Relaxed structures: P63/mmc LiO(0001) on I4/m Ba2CaWO6(101)

8 cells of LiO(0001) on 2 of Ba2CaWO6(101), with [11-20] along [1-1-1]; the film is strained by −4.4% and −4.5% in the plane and +0.0% along its normal. The learned potential PET-MAD placed the film on the substrate, for up to three pairs of terminations. DFT then relaxed up to 6 Å on each side of the interface, with the rest of the substrate held and the rest of the film rigid, and the same atoms of each slab alone.

The interface (16 Ba, 8 Ca, 80 Li, 128 O and 8 W atoms), relaxed in r2SCAN+rVV10:
240
Lattice="2.9624 5.1322 0 -8.8871 5.1322 0 0 0 51.2" pbc="T T F"
Ca -2.919 1.754 6.698
O -1.496 3.023 7.623
O 0.345 5.072 7.736
O -1.655 7.59 7.747
O 1.183 2.422 7.783
O -5.774 4.977 7.852
Ba -8.71 5.051 7.85
O -4.398 7.852 7.913
Ba -3.119 5.246 7.967
W -5.933 3.435 8.843
W 0.031 3.427 8.783
O -0.244 1.865 9.904
O 1.444 4.055 9.939
O -1.266 4.375 9.938
O -4.449 4.07 9.985
O -7.19 4.331 10.033
Ba -5.905 6.843 10.011
O -3.021 6.987 10.034
Ba -0.035 6.853 10.174
Ca -0.007 0.009 11.303
Ca -2.955 5.131 11.323
Ba -5.925 3.426 12.511
Ba 0 3.426 12.511
O -2.962 3.284 12.611
O -4.605 6.041 12.58
O 1.32 6.041 12.58
O -7.321 6.085 12.643
O -1.396 6.085 12.643
O -5.925 8.416 12.611
W -2.962 1.715 13.72
W -5.925 6.847 13.72
O -1.566 2.477 14.798
O -5.925 5.278 14.829
O 0 5.278 14.829
O -4.529 7.609 14.798
Ba 0 0.004 14.93
O -4.282 2.521 14.861
Ba -2.962 5.136 14.93
O -7.245 7.653 14.861
Ca -5.925 3.425 16.139
Ca 0 3.425 16.139
Ba -2.962 1.714 17.349
Ba -5.925 6.846 17.349
O 0 1.571 17.45
O -1.643 4.329 17.418
O -2.962 6.704 17.45
O -4.605 9.461 17.418
O -4.359 4.373 17.481
O 1.566 4.373 17.481
W 0 0.002 18.558
W -2.962 5.135 18.558
O -7.491 5.896 19.636
O -1.566 5.896 19.636
O -1.32 0.808 19.699
O -2.962 3.566 19.668
O -4.282 5.941 19.699
O -5.925 8.698 19.668
Ba -5.925 3.424 19.768
Ba 0 3.424 19.768
Ca -2.977 1.723 20.982
Ca -5.929 6.845 20.989
Ba -2.912 5.12 22.126
O -1.857 7.623 22.092
Ba 0.024 0.08 22.243
O 1.23 2.595 22.207
O -0.087 4.989 22.231
O -4.502 7.986 22.299
O -1.468 2.654 22.403
O -5.702 4.995 22.388
W -3.004 8.515 23.335
W 0.003 3.471 23.386
O 1.424 4.29 24.301
O -3.392 6.795 24.379
O 0.071 1.957 24.541
O -4.484 3.438 24.541
O -7.101 4.329 24.52
O -1.37 4.309 24.564
Ba -2.54 1.552 24.703
Ba -5.968 7.311 24.706
Ca -3.385 4.936 25.575
Li -2.471 7.519 25.948
Li 0.328 1.954 26.346
Li -0.879 4.403 26.331
Li -7.03 4.562 26.299
O -1.061 6.248 27.016
O -7.001 6.278 27.113
O -5.407 3.836 27.163
O -3.906 6.378 27.237
O -5.416 8.83 27.234
O -1.055 1.17 27.262
O 0.457 3.645 27.271
O -2.435 3.751 27.264
Li -3.946 2.875 27.864
Li 0.51 5.395 27.907
Li -5.433 5.543 27.892
Li -6.895 8.026 27.891
Li -8.518 5.377 27.951
Li -3.951 8.028 27.979
Li -1.056 2.823 28.061
Li -2.503 5.459 28.056
O -6.98 6.285 28.635
O -0.997 6.295 28.552
O -5.434 3.77 28.687
O -1.04 1.141 28.789
O -2.506 3.744 28.777
O 0.445 3.694 28.785
O -3.963 6.32 28.757
O -5.442 8.837 28.762
Li -6.948 4.594 29.839
Li -2.497 2.001 29.868
Li 0.467 2.001 29.857
Li -4.004 4.585 29.86
Li -0.999 4.566 29.883
Li 1.938 4.559 29.87
Li -5.467 7.165 29.862
Li -2.498 7.181 29.868
O -3.981 2.871 30.998
O -1.021 2.87 31.006
O -8.426 5.434 31.003
O -5.463 5.438 30.999
O -2.498 5.44 30.998
O 0.46 5.437 31.002
O -6.945 8 31.004
O -3.979 8.005 31.002
Li -1.019 1.16 31.765
Li -5.462 3.726 31.765
Li -2.5 3.726 31.765
Li 0.462 3.726 31.765
Li -6.944 6.292 31.765
Li -3.981 6.292 31.765
Li -1.019 6.292 31.765
Li -5.462 8.858 31.765
O -3.981 2.872 32.532
O -1.019 2.872 32.532
O -8.425 5.438 32.532
O -5.462 5.438 32.532
O -2.5 5.438 32.532
O 0.462 5.438 32.532
O -6.944 8.004 32.532
O -3.981 8.004 32.532
Li -2.499 2.016 33.656
Li 0.463 2.016 33.656
Li -6.943 4.582 33.656
Li -3.98 4.582 33.656
Li -1.018 4.582 33.656
Li 1.944 4.582 33.656
Li -5.462 7.148 33.656
Li -2.499 7.148 33.656
O -1.019 1.161 34.781
O -5.462 3.727 34.781
O -2.5 3.727 34.781
O 0.462 3.727 34.781
O -6.944 6.293 34.781
O -3.981 6.293 34.781
O -1.019 6.293 34.781
O -5.462 8.859 34.781
Li -3.981 2.871 35.548
Li -1.019 2.871 35.548
Li -8.425 5.437 35.548
Li -5.462 5.437 35.548
Li -2.5 5.437 35.548
Li 0.462 5.437 35.548
Li -6.944 8.003 35.548
Li -3.981 8.003 35.548
O -1.019 1.159 36.315
O -5.462 3.725 36.315
O -2.5 3.725 36.315
O 0.463 3.725 36.315
O -6.943 6.291 36.315
O -3.981 6.291 36.315
O -1.019 6.291 36.315
O -5.462 8.857 36.315
Li -2.5 2.015 37.44
Li 0.462 2.015 37.44
Li -6.944 4.581 37.44
Li -3.982 4.581 37.44
Li -1.019 4.581 37.44
Li 1.943 4.581 37.44
Li -5.463 7.147 37.44
Li -2.5 7.147 37.44
O -3.981 2.87 38.563
O -1.018 2.87 38.563
O -8.424 5.437 38.563
O -5.462 5.437 38.563
O -2.499 5.437 38.563
O 0.463 5.437 38.563
O -6.943 8.003 38.563
O -3.981 8.003 38.563
Li -1.019 1.16 39.33
Li -5.462 3.726 39.33
Li -2.5 3.726 39.33
Li 0.462 3.726 39.33
Li -6.944 6.292 39.33
Li -3.981 6.292 39.33
Li -1.019 6.292 39.33
Li -5.462 8.858 39.33
O -3.981 2.872 40.096
O -1.019 2.872 40.096
O -8.425 5.438 40.096
O -5.462 5.438 40.096
O -2.5 5.438 40.096
O 0.462 5.438 40.096
O -6.944 8.004 40.096
O -3.981 8.004 40.096
Li -2.488 2.022 41.218
Li 0.454 2.009 41.216
Li -6.952 4.575 41.216
Li -3.969 4.588 41.218
Li -1.027 4.575 41.216
Li 1.956 4.588 41.218
Li -2.508 7.141 41.216
Li -5.45 7.154 41.218
O -5.451 3.733 42.263
O 0.474 3.733 42.263
O -6.932 6.299 42.263
O -1.007 6.299 42.263
O -1.035 1.151 42.392
O -2.516 3.717 42.392
O -3.997 6.283 42.392
O -5.478 8.849 42.392
Li -4.043 2.835 43.035
Li -5.524 5.402 43.035
Li 0.4 5.402 43.035
Li -7.006 7.968 43.035
Li -0.955 2.906 43.209
Li -8.36 5.473 43.209
Li -2.436 5.473 43.209
Li -3.917 8.039 43.209
O -5.423 3.749 43.789
O 0.502 3.749 43.789
O -6.904 6.315 43.789
O -0.98 6.315 43.789
O -1.044 1.146 43.916
O -2.525 3.712 43.916
O -4.006 6.278 43.916
O -5.487 8.844 43.916
Li -2.535 1.996 44.573
Li -4.016 4.562 44.573
Li 1.908 4.562 44.573
Li -5.498 7.129 44.573

The strained slab of P63/mmc LiO(0001) alone (80 Li and 80 O atoms), relaxed in r2SCAN+rVV10:
160
Lattice="2.9624 5.1322 0 -8.8871 5.1322 0 0 0 32" pbc="T T F"
Li 0.42 1.993 6.919
Li -6.986 4.559 6.918
Li -1.061 4.559 6.919
Li -2.542 7.125 6.918
O -5.487 3.713 7.562
O 0.437 3.713 7.563
O -6.969 6.279 7.563
O -1.044 6.279 7.562
O -0.979 1.185 7.722
O -2.46 3.751 7.722
O -3.941 6.317 7.722
O -5.422 8.883 7.722
Li -3.918 2.909 8.29
Li -5.399 5.475 8.29
Li 0.526 5.475 8.29
Li -6.88 8.041 8.29
Li -1.091 2.831 8.486
Li -8.497 5.397 8.486
Li -2.573 5.397 8.486
Li -4.054 7.963 8.486
O -5.484 3.716 9.088
O 0.441 3.716 9.088
O -6.965 6.282 9.088
O -1.04 6.282 9.088
O -1.023 1.16 9.248
O -2.504 3.726 9.248
O -3.985 6.292 9.248
O -5.466 8.858 9.248
Li -2.521 2.005 10.315
Li 0.46 2.016 10.305
Li -6.946 4.582 10.305
Li -4.002 4.571 10.315
Li -1.021 4.582 10.305
Li 1.922 4.571 10.315
Li -5.484 7.137 10.315
Li -2.502 7.148 10.305
O -3.992 2.866 11.448
O -5.474 5.433 11.448
O 0.451 5.433 11.448
O -6.955 7.999 11.448
O -1.028 2.868 11.451
O -8.434 5.434 11.451
O -2.509 5.434 11.451
O -3.99 8 11.451
Li -1.028 1.157 12.213
Li -5.472 3.723 12.213
Li -2.509 3.723 12.213
Li 0.453 3.723 12.213
Li -6.953 6.289 12.213
Li -3.991 6.289 12.213
Li -1.028 6.289 12.213
Li -5.472 8.855 12.213
O -3.991 2.869 12.979
O -1.028 2.869 12.979
O -8.434 5.435 12.979
O -5.472 5.435 12.979
O -2.509 5.435 12.979
O 0.453 5.435 12.979
O -6.953 8.001 12.979
O -3.991 8.001 12.979
Li -2.509 2.013 14.104
Li 0.454 2.013 14.104
Li -6.952 4.579 14.104
Li -3.99 4.579 14.104
Li -1.028 4.579 14.104
Li 1.935 4.579 14.104
Li -5.471 7.145 14.104
Li -2.509 7.145 14.104
O -1.028 1.157 15.229
O -5.472 3.724 15.229
O -2.509 3.724 15.229
O 0.453 3.724 15.229
O -6.953 6.29 15.229
O -3.991 6.29 15.229
O -1.028 6.29 15.229
O -5.472 8.856 15.229
Li -3.991 2.868 15.995
Li -1.028 2.868 15.995
Li -8.434 5.434 15.995
Li -5.472 5.434 15.995
Li -2.509 5.434 15.995
Li 0.453 5.434 15.995
Li -6.953 8 15.995
Li -3.991 8 15.995
O -1.028 1.156 16.763
O -5.472 3.722 16.763
O -2.509 3.722 16.763
O 0.453 3.722 16.763
O -6.953 6.288 16.763
O -3.99 6.288 16.763
O -1.028 6.288 16.763
O -5.472 8.854 16.763
Li -2.51 2.012 17.887
Li 0.453 2.012 17.887
Li -6.953 4.578 17.887
Li -3.991 4.578 17.887
Li -1.029 4.578 17.887
Li 1.934 4.578 17.887
Li -5.472 7.144 17.887
Li -2.51 7.144 17.887
O -3.99 2.867 19.011
O -1.028 2.867 19.011
O -8.434 5.433 19.011
O -5.471 5.433 19.011
O -2.509 5.433 19.011
O 0.453 5.433 19.011
O -6.952 7.999 19.011
O -3.99 7.999 19.011
Li -1.028 1.157 19.778
Li -5.472 3.723 19.778
Li -2.509 3.723 19.778
Li 0.453 3.723 19.778
Li -6.953 6.289 19.778
Li -3.991 6.289 19.778
Li -1.028 6.289 19.778
Li -5.472 8.855 19.778
O -3.991 2.869 20.544
O -1.028 2.869 20.544
O -8.434 5.435 20.544
O -5.472 5.435 20.544
O -2.509 5.435 20.544
O 0.453 5.435 20.544
O -6.953 8.001 20.544
O -3.991 8.001 20.544
Li -2.497 2.019 21.666
Li 0.445 2.006 21.664
Li -6.961 4.572 21.664
Li -3.979 4.585 21.666
Li -1.036 4.572 21.664
Li 1.946 4.585 21.666
Li -2.518 7.138 21.664
Li -5.46 7.151 21.666
O -5.46 3.73 22.71
O 0.465 3.73 22.71
O -6.941 6.296 22.71
O -1.017 6.296 22.71
O -1.044 1.147 22.84
O -2.525 3.713 22.84
O -4.007 6.28 22.84
O -5.488 8.846 22.84
Li -4.053 2.832 23.483
Li -5.534 5.398 23.483
Li 0.391 5.398 23.483
Li -7.015 7.964 23.483
Li -0.964 2.903 23.657
Li -8.37 5.469 23.657
Li -2.445 5.469 23.657
Li -3.926 8.035 23.657
O -5.433 3.746 24.237
O 0.492 3.746 24.237
O -6.914 6.312 24.237
O -0.989 6.312 24.237
O -1.053 1.143 24.364
O -2.534 3.709 24.364
O -4.015 6.275 24.364
O -5.497 8.841 24.364
Li -2.545 1.993 25.021
Li -4.026 4.559 25.021
Li 1.899 4.559 25.021
Li -5.507 7.125 25.021
